Relaxed point defects in Al2SiZnGaN5 (P21)

Each is one defect in a periodic cell, named by the atoms that it adds and removes. Nearby atoms may have rearranged, and its site needn't be the most stable one. Unless it was free, the lattice is the bulk crystal's, which may come from another functional.

Hf in place of one Al atom (Al31Ga16HfN80Si16Zn16, charge +1), relaxed in r2SCAN:
160
Lattice="6.2566 -10.095 0.0039 6.2566 10.095 0.0039 -1.5575 0 13.3533" pbc="T T T"
Hf 6.244 -7.624 0.912
N 6.433 -5.593 0.863
Al 3.143 -2.556 0.891
Al 6.254 -2.537 0.902
Al 9.395 -2.527 0.895
N 2.981 -0.67 0.872
N 6.427 -0.65 0.87
N 9.209 -0.639 0.877
Al 3.204 2.521 0.898
Al 6.248 2.514 0.899
Al 9.32 2.51 0.894
N 2.959 4.406 0.879
N 6.425 4.406 0.871
N 9.208 4.403 0.879
Al 6.253 7.567 0.904
N 6.438 9.498 0.873
N 7.837 -3.274 1.614
N 7.793 1.74 1.608
N 7.821 6.8 1.601
Si 7.85 -5.006 1.729
Si 1.613 -0.055 1.733
Si 7.809 -0.008 1.719
N 1.697 1.699 1.663
Si 7.81 5.049 1.717
Zn 4.654 -5.033 1.782
Zn 10.919 -0.061 1.784
Zn 4.71 -0.011 1.765
Zn 4.704 5.054 1.766
N 4.693 -3.001 1.891
N 4.713 2.05 1.898
N 4.692 7.116 1.888
N 10.807 2.009 1.964
N 7.783 -5.524 3.4
N 1.537 -0.494 3.416
N 7.786 -0.472 3.41
N 7.785 4.573 3.406
Zn 1.558 -2.543 3.506
Zn 7.812 -2.514 3.514
Zn 7.799 2.522 3.504
Si 4.64 -7.564 3.63
N 4.711 -5.824 3.643
Si 4.692 -2.512 3.576
N 4.722 -0.77 3.638
Zn 1.577 2.53 3.554
Si 4.697 2.537 3.578
N 4.716 4.281 3.636
Si 4.689 7.582 3.581
N 10.97 -0.77 3.657
N 6.086 -8.215 4.373
Ga 3.122 -5.043 4.432
Al 6.239 -5.043 4.393
N 6.098 -3.166 4.386
N 3.276 -3.093 4.432
N 9.527 -3.093 4.435
Al -0.012 -0.007 4.391
Ga 3.142 -0.004 4.432
Al 6.244 0.003 4.394
Ga 9.378 -0.001 4.442
N 6.095 1.883 4.393
N 3.281 1.953 4.437
Al 6.242 5.049 4.393
Ga 3.136 5.053 4.429
N 6.095 6.929 4.387
N 9.495 1.953 4.474
Ga 6.237 -7.559 6.227
N 6.313 -5.612 6.171
Al 3.144 -2.514 6.225
Ga 6.239 -2.51 6.225
Al 9.398 -2.515 6.23
N 0.057 -0.561 6.171
N 6.313 -0.563 6.174
Al 3.147 2.534 6.228
Ga 6.234 2.539 6.226
N 6.313 4.487 6.175
Ga 6.238 7.585 6.225
N 3.084 -5.679 6.281
N 3.091 -0.635 6.277
N 9.341 -0.637 6.287
Al 9.384 2.537 6.252
N 3.087 4.413 6.274
Ga 4.714 -5.032 7.136
Al 7.81 -5.037 7.135
N 1.608 -3.156 7.078
N 7.864 -3.16 7.084
Al 1.556 0.008 7.131
Ga 4.716 0.014 7.139
Al 7.805 0.007 7.141
Ga 10.969 0.011 7.14
N 1.609 1.888 7.073
N 7.852 1.886 7.088
Ga 4.714 5.063 7.137
Al 7.806 5.062 7.139
N 4.638 -8.135 7.181
N 4.64 -3.086 7.186
N 4.638 1.962 7.19
N 4.638 7.01 7.186
N 7.683 -5.616 8.926
Ga 1.564 -2.52 8.93
Ga 7.819 -2.522 8.935
N 1.431 -0.568 8.92
N 7.678 -0.57 8.931
Ga 1.569 2.528 8.922
Ga 7.8 2.53 8.923
N 7.68 4.482 8.931
Al 4.706 -7.571 8.958
N 4.858 -5.69 8.974
Al 4.708 -2.521 8.968
N 4.857 -0.641 8.975
Al 4.705 2.527 8.969
N 4.856 4.407 8.974
Al 4.707 7.572 8.968
N 4.858 9.453 8.975
N 6.233 -3.293 9.719
N -0.021 1.752 9.7
N 6.228 1.756 9.723
N 6.234 6.803 9.716
Zn 3.141 -5.045 9.846
Si 6.268 -5.034 9.777
Si 0.015 0.007 9.771
Si 6.262 0.012 9.786
Si 6.263 5.061 9.783
N 3.166 -3.001 9.949
Zn 3.145 -0.001 9.856
Zn 9.395 -0.007 9.851
N 3.163 2.048 9.95
N 9.403 2.047 9.919
Zn 3.144 5.044 9.857
N 9.421 -3.005 9.953
Zn 6.309 -7.572 11.547
N 6.271 -5.521 11.466
N 0.031 -0.485 11.455
N 6.269 -0.468 11.47
N 6.268 4.576 11.469
Si 3.137 -2.522 11.635
Zn 6.268 -2.522 11.59
Si 9.387 -2.536 11.64
Si 3.142 2.52 11.636
Zn 6.253 2.517 11.591
Si 9.365 2.517 11.59
Zn 6.27 7.549 11.59
N 3.143 -5.836 11.759
N 3.137 -0.775 11.75
N 9.383 -0.787 11.752
N 3.135 4.27 11.758
N 4.532 -8.271 12.354
Al 4.708 -5.019 12.411
Al 10.974 -0.074 12.412
Al 7.828 -5.056 12.458
N 1.748 -3.176 12.472
N 4.532 -3.151 12.478
N 7.994 -3.169 12.481
Al 1.576 -0.021 12.455
Al 4.707 -0.016 12.454
Al 7.821 -0.017 12.456
N 1.744 1.879 12.482
N 4.527 1.878 12.485
N 8.004 1.881 12.48
Al 4.707 5.039 12.455
Al 7.822 5.031 12.455
N 4.528 6.937 12.488
